Relaxed structures from a DFT study of B on C's site in SiC (P63mc); 4H polytype, on the quasi-cubic site of C

They can include metastable forms, forms that only their symmetry keeps from distorting, and reference structures, such as a clean host or a free molecule. Many lattices were held, and may come from another functional. Learned potentials proposed many of the starting structures, and made any amorphous part.

A supercell with the defect (1 B, 79 C and 80 Si atoms, net moment 1 μB), relaxed in HSE06:
160
Lattice="-6.1558 10.6622 0 7.6948 -2.6655 -10.0772 -12.3116 -5.3311 0" pbc="T T T"
C -6.15 -5.326 -8.188
C -3.083 -5.333 -8.189
C -7.694 -2.658 -8.19
C -4.631 -2.663 -8.19
C -1.584 -2.668 -8.189
B 1.507 -2.698 -8.216
C 4.655 -2.656 -8.186
C -9.235 -0.003 -8.189
C -6.154 0.004 -8.19
C -3.076 0.002 -8.187
C 0 -0.014 -8.191
C 3.099 0.015 -8.187
C -10.761 2.666 -8.188
C -7.697 2.656 -8.189
C -4.614 2.673 -8.186
C -1.541 2.664 -8.191
C 1.54 2.662 -8.189
C -6.179 5.307 -8.188
C -3.084 5.338 -8.191
C 0.002 5.333 -8.187
Si -4.615 -6.22 -7.558
Si -6.16 -3.551 -7.559
Si -3.1 -3.556 -7.56
Si -7.693 -0.885 -7.561
Si -4.618 -0.888 -7.561
Si -1.544 -0.901 -7.555
Si 4.632 -0.882 -7.552
Si -9.23 1.772 -7.559
Si -6.155 1.78 -7.561
Si -3.082 1.777 -7.557
Si 0.006 1.78 -7.551
Si 3.086 1.788 -7.557
Si -7.706 4.43 -7.559
Si -1.531 4.448 -7.552
Si 1.54 4.441 -7.559
Si -4.628 4.453 -7.555
Si 0.021 7.111 -7.555
Si -0.062 -3.577 -7.536
Si 1.577 -0.837 -7.511
Si -3.009 7.126 -7.515
C -7.693 -6.218 -5.656
C -9.235 -3.554 -5.664
C -6.159 -3.554 -5.664
C -3.086 -3.557 -5.663
C -10.776 -0.892 -5.666
C -7.696 -0.888 -5.667
C -4.618 -0.889 -5.667
C -1.539 -0.893 -5.66
C -12.308 1.777 -5.66
C -9.235 1.774 -5.664
C -6.156 1.779 -5.667
C -3.08 1.778 -5.664
C -0.002 1.775 -5.662
C -10.774 4.441 -5.662
C -7.701 4.439 -5.664
C -4.62 4.45 -5.661
C -1.54 4.443 -5.662
C 1.544 -0.873 -5.636
C -6.18 7.098 -5.634
C -3.058 7.107 -5.635
Si -9.225 -5.325 -5.025
Si -6.153 -5.328 -5.037
Si -7.696 -2.664 -5.044
Si -4.618 -2.665 -5.043
Si -1.549 -2.67 -5.028
Si -12.311 0.001 -5.038
Si -9.236 -0.002 -5.045
Si -6.155 0.002 -5.046
Si -3.077 -0.001 -5.044
Si -0.006 0.001 -5.029
Si -13.839 2.67 -5.023
Si -10.769 2.666 -5.038
Si -7.695 2.666 -5.044
Si -4.618 2.671 -5.044
Si -1.542 2.665 -5.039
Si 1.539 2.665 -5.038
Si -9.235 5.331 -5.039
Si -6.165 5.328 -5.03
Si -3.078 5.329 -5.031
Si -4.625 7.99 -5.044
C -7.7 -2.668 -3.158
C -4.614 -2.667 -3.157
C -9.24 -0.004 -3.16
C -6.156 0 -3.159
C -3.074 -0.002 -3.158
C -7.695 2.667 -3.158
C -4.616 2.669 -3.158
C -4.617 7.995 -3.15
C -9.23 -5.33 -3.141
C -10.774 -2.667 -3.15
C -12.313 -0.001 -3.15
C -0.001 0 -3.144
C -13.845 2.668 -3.139
C -10.771 2.666 -3.148
C -1.539 2.665 -3.15
C -12.309 5.333 -3.147
C -9.233 5.331 -3.148
C -6.158 5.326 -3.142
C -3.078 5.33 -3.144
C -7.7 7.997 -3.14
Si -10.771 -4.443 -2.517
Si -7.691 -4.441 -2.516
Si -12.311 -1.777 -2.52
Si -9.233 -1.777 -2.523
Si -6.157 -1.784 -2.539
Si -3.08 -1.774 -2.519
Si -13.849 0.889 -2.517
Si -10.772 0.888 -2.521
Si -7.702 0.89 -2.539
Si -4.609 0.893 -2.537
Si -1.539 0.889 -2.518
Si -15.389 3.553 -2.518
Si -12.306 3.557 -2.514
Si -9.23 3.554 -2.52
Si -6.155 3.55 -2.52
Si -3.078 3.553 -2.519
Si -10.77 6.222 -2.52
Si -7.695 6.219 -2.517
Si -4.618 6.218 -2.518
Si -6.156 8.883 -2.518
C -6.158 -1.796 -0.658
C -7.711 0.893 -0.659
C -4.602 0.895 -0.656
C -10.77 -4.442 -0.623
C -12.311 -1.776 -0.624
C -9.234 -1.777 -0.626
C -13.85 0.89 -0.623
C -10.775 0.889 -0.625
C -1.535 0.889 -0.623
C -6.153 3.55 -0.623
C -15.389 3.553 -0.623
C -12.307 3.557 -0.619
C -9.229 3.554 -0.622
C -3.076 3.555 -0.623
C -13.849 6.219 -0.622
C -10.769 6.223 -0.622
C -7.693 6.22 -0.62
C -4.617 6.218 -0.622
C -9.234 8.889 -0.622
C -6.154 8.885 -0.622
Si -6.157 -0.002 -0.066
Si -10.773 -2.666 -0.002
Si -7.696 -2.664 -0.002
Si -12.314 0 -0.002
Si -9.235 -0.001 -0.003
Si -3.079 0.004 -0.005
Si 0.003 0 -0.002
Si -13.849 2.666 -0.002
Si -10.77 2.664 -0.001
Si -7.691 2.654 -0.01
Si -4.615 2.658 -0.007
Si -1.538 2.665 -0.002
Si -15.389 5.329 -0.002
Si -12.31 5.335 0
Si -9.232 5.33 -0.005
Si -6.156 5.327 -0.004
Si -3.078 5.331 -0.003
Si -10.777 8.004 -0.009
Si -7.696 7.997 -0.003
Si -4.617 7.995 -0.002
